Relaxed crystal structures

Li3MoO4 (Pmmn), relaxed in r2SCAN:
{"group": "Pmmn", "origin": 2, "cell": {"a": 4.012, "b": 6.876, "c": 5.902}, "sites": [["Li", "2a", 0.25, 0.25, 0.187], ["Li", "4e", 0.25, 0.5122, 0.6603], ["Mo", "2b", 0.25, 0.75, 0.1634], ["O", "2a", 0.25, 0.25, 0.8365], ["O", "2b", 0.25, 0.75, 0.8497], ["O", "4e", 0.25, 0.5194, 0.3235]]}

Li3DyP2 (P-3m1), relaxed in r2SCAN:
{"group": "P-3m1", "cell": {"a": 4.1, "c": 6.607}, "sites": [["Li", "1a", 0, 0, 0], ["Li", "2d", "1/3", "2/3", 0.1464], ["Dy", "1b", 0, 0, 0.5], ["P", "2d", "1/3", "2/3", 0.7518]]}

Li3MoO4 (I-42m), relaxed in r2SCAN:
{"group": "I-42m", "cell": {"a": 8.077, "c": 8.831}, "sites": [["Mo", "8i", 0.1212, 0.1212, 0.16], ["O", "8i", 0.8794, 0.8794, 0.9016], ["O", "8i", 0.123, 0.123, 0.366], ["O", "16j", 0.3546, 0.1196, 0.1286], ["Li", "8i", 0.3605, 0.3605, 0.0913], ["Li", "16j", 0.1111, 0.383, 0.3794]]}
